Relaxed crystal structures

GdRhAl4Si2 (P4/mmm), relaxed in r2SCAN:
{"group": "P4/mmm", "cell": {"a": 4.175, "c": 8.054}, "sites": [["Gd", "1a", 0, 0, 0], ["Rh", "1b", 0, 0, 0.5], ["Al", "4i", 0, 0.5, 0.3316], ["Si", "2h", 0.5, 0.5, 0.1419]]}

Nb2Al2Si2H (P1), relaxed in r2SCAN:
{"group": "P1", "cell": {"a": 6.212, "b": 4.935, "c": 5.156, "alpha": 75.62, "beta": 50.62, "gamma": 53.02}, "sites": [["Nb", "1a", 0, 0, 0], ["Nb", "1a", 0.2478, 0.2466, 0.2668], ["Al", "1a", 0.3422, 0.3268, 0.6756], ["Al", "1a", 0.5879, 0.5936, 0.9147], ["Si", "1a", 0.6553, 0.6321, 0.3634], ["Si", "1a", 0.9376, 0.9024, 0.5639], ["H", "1a", 0.7278, 0.8874, 0.0467]]}

RuBe2Si (F-43m), relaxed in r2SCAN:
{"group": "F-43m", "cell": {"a": 5.552}, "sites": [["Ru", "4a", 0, 0, 0], ["Be", "4b", 0.5, 0.5, 0.5], ["Be", "4c", 0.25, 0.25, 0.25], ["Si", "4d", 0.75, 0.75, 0.75]]}

Li2NiSi3 (P63/mmc), relaxed in r2SCAN:
{"group": "P6_3/mmc", "cell": {"a": 4.964, "c": 7.435}, "sites": [["Ni", "2a", 0, 0, 0], ["Li", "4f", "1/3", "2/3", 0.5639], ["Si", "6h", 0.17, 0.34, 0.25]]}

Mg2OsSi3 (P63/mmc), relaxed in r2SCAN:
{"group": "P6_3/mmc", "cell": {"a": 5.017, "c": 8.104}, "sites": [["Os", "2a", 0, 0, 0], ["Mg", "4f", "1/3", "2/3", 0.5617], ["Si", "6h", 0.1717, 0.3434, 0.25]]}

Li2PtGe2Si (Cmcm), relaxed in r2SCAN:
{"group": "Cmcm", "cell": {"a": 5.434, "b": 8.75, "c": 7.937}, "sites": [["Pt", "4a", 0, 0, 0], ["Li", "8f", 0, 0.33, 0.5631], ["Si", "4c", 0, 0.1679, 0.25], ["Ge", "8g", 0.2659, 0.9088, 0.25]]}

Li2PtSi3 (R-3m), relaxed in r2SCAN:
{"group": "R-3m", "cell": {"a": 4.971, "c": 12.391}, "sites": [["Pt", "3a", 0, 0, 0], ["Li", "6c", 0, 0, 0.3709], ["Si", "9d", 0.5, 0, 0.5]]}

Li2PtSi3 (P63/mmc), relaxed in BEEF-vdW:
{"group": "P6_3/mmc", "cell": {"a": 5.067, "c": 7.904}, "sites": [["Pt", "2a", 0, 0, 0], ["Li", "4f", "1/3", "2/3", 0.5666], ["Si", "6h", 0.1763, 0.3526, 0.25]]}

Li2PtSi3 (P-6m2), relaxed in r2SCAN:
{"group": "P-6m2", "cell": {"a": 5.047, "c": 4.025}, "sites": [["Pt", "1a", 0, 0, 0], ["Li", "1c", "1/3", "2/3", 0], ["Li", "1e", "2/3", "1/3", 0], ["Si", "3k", 0.173, 0.346, 0.5]]}

Li2PtSi3 (Cmcm), relaxed in r2SCAN:
{"group": "Cmcm", "cell": {"a": 5.321, "b": 8.677, "c": 7.617}, "sites": [["Si", "4a", 0, 0, 0], ["Li", "8f", 0, 0.3161, 0.5732], ["Pt", "4c", 0, 0.1829, 0.25], ["Si", "8g", 0.2799, 0.9299, 0.25]]}
